Relaxed structures: Sr0.5Pb0.5Hf0.5Ti0.5O3/KTa0.5Sb0.5O3 on Sr0.5Pb0.5Hf0.5Ti0.5O3(001)

Each layer is strained to the substrate's lattice, and an alloy is one ordered cell. In a superlattice, the layers' middles were held while the interfaces relaxed.

Bulk KTa0.5Sb0.5O3, strained in its (001) plane, started from a⁻a⁻c⁻ tilts (KTa0.5Sb0.5O3), relaxed in r2SCAN:
{"group": "I4/mmm", "cell": {"a": 5.67, "c": 7.921}, "sites": [["K", "4d", 0, 0.5, 0.25], ["O", "4e", 0, 0, 0.25], ["O", "8h", 0.2497, 0.2497, 0], ["Sb", "2b", 0, 0, 0.5], ["Ta", "2a", 0, 0, 0]]}

A superlattice of the two layers (6 Hf, 11 K, 72 O, 6 Pb, 5 Sb, 7 Sr, 6 Ta and 7 Ti atoms), relaxed in r2SCAN:
120
Lattice="5.67 0 0 0 5.67 0 -0.0433 -0.0321 47.8365" pbc="T T T"
Ta 5.666 0.097 0.013
Ti 2.871 2.949 0.033
K 2.835 0.023 1.968
O 2.808 2.832 1.965
K 0.011 2.857 1.959
O 0.036 5.652 1.973
O 4.256 1.418 3.932
Ta 2.834 2.838 3.935
O 4.254 4.252 3.938
Sb 0.003 0 3.961
O 1.419 1.417 3.954
O 1.421 4.252 3.959
O -0.005 0 5.938
K 2.836 0.001 5.936
K 0 2.834 5.935
O 2.841 2.833 5.941
Ta 0 0 7.92
O 1.415 1.416 7.92
O 4.254 1.416 7.921
Sb 2.835 2.835 7.92
O 1.415 4.254 7.92
O 4.254 4.254 7.921
O 0 0 9.901
K 2.834 0 9.9
K 0 2.835 9.901
O 2.834 2.835 9.9
Sb -0.001 0 11.881
O 1.419 1.419 11.881
O 4.25 1.419 11.88
Ta 2.834 2.835 11.881
O 1.418 4.251 11.881
O 4.25 4.251 11.88
O -0.002 0 13.86
K 2.834 0 13.861
K -0.001 2.835 13.861
O 2.835 2.835 13.861
Ta 0.002 0 15.827
O 1.412 1.413 15.828
O 4.256 1.413 15.843
Sb 2.833 2.834 15.842
O 1.412 4.255 15.831
O 4.256 4.255 15.846
O 0.025 0.004 17.823
K 2.834 -0.003 17.8
K 0.002 2.832 17.816
O 2.808 2.826 17.811
Sb -0.002 -0.005 19.783
O 4.232 1.394 19.794
Ta 2.848 2.834 19.827
O 4.231 4.267 19.774
O 1.444 1.384 19.878
O 1.439 4.271 19.855
O 2.913 2.852 21.744
O 5.565 5.643 21.725
K -0.004 2.833 21.849
Sr 2.846 -0.003 21.86
O 1.519 1.406 23.67
O 1.553 4.265 23.704
Hf 0.009 0.015 23.801
Ti 2.78 2.819 23.818
O 4.184 1.392 23.872
O 4.251 4.188 23.955
O 2.69 2.784 25.739
Pb 5.519 2.946 25.74
Sr 2.814 -0.011 25.763
O 0.213 5.621 25.847
O 4.389 4.139 27.575
O 4.145 1.207 27.663
Ti 5.639 0.031 27.796
Hf 2.798 2.833 27.805
O 1.293 1.415 28.008
O 1.494 4.379 27.962
O 5.379 5.537 29.747
Sr 2.796 0.056 29.801
Pb -0.022 2.95 29.775
O 3.107 2.845 29.854
O 1.359 1.524 31.554
O 1.558 4.323 31.633
Hf -0.017 -0.012 31.802
Ti 2.818 2.823 31.802
O 4.077 1.323 31.971
O 4.276 4.122 32.05
O 2.537 2.795 33.753
Pb 5.62 2.775 33.809
Sr 2.828 5.6 33.804
O 0.261 0.05 33.861
O 4.153 1.249 35.64
O 4.347 4.192 35.565
Ti -0.024 -0.017 35.811
Hf 2.811 2.818 35.811
O 1.469 4.386 35.982
O 1.276 1.443 36.057
Sr 2.795 0.035 37.818
Pb 0.002 2.86 37.813
O 5.362 5.586 37.761
O 3.085 2.841 37.869
O 1.344 1.505 39.598
O 1.541 4.302 39.667
Hf -0.034 0.002 39.81
Ti 2.817 2.816 39.827
O 4.042 1.283 39.976
O 4.277 4.091 40.054
O 2.571 2.788 41.783
Pb -0.031 2.93 41.848
Sr 2.812 5.606 41.84
O 0.2 5.572 41.89
O 4.12 1.154 43.739
O 4.37 4.11 43.683
Ti -0.01 0.014 43.824
Hf 2.811 2.796 43.856
O 1.273 1.373 43.987
O 1.462 4.332 43.997
Sr 2.802 0.04 45.883
O 2.919 2.759 45.907
Pb -0.002 2.999 45.877
O 5.482 5.52 45.852
O 1.374 1.326 47.708
O 1.382 4.184 47.698
O 4.202 1.339 47.823
O 4.191 4.189 47.825
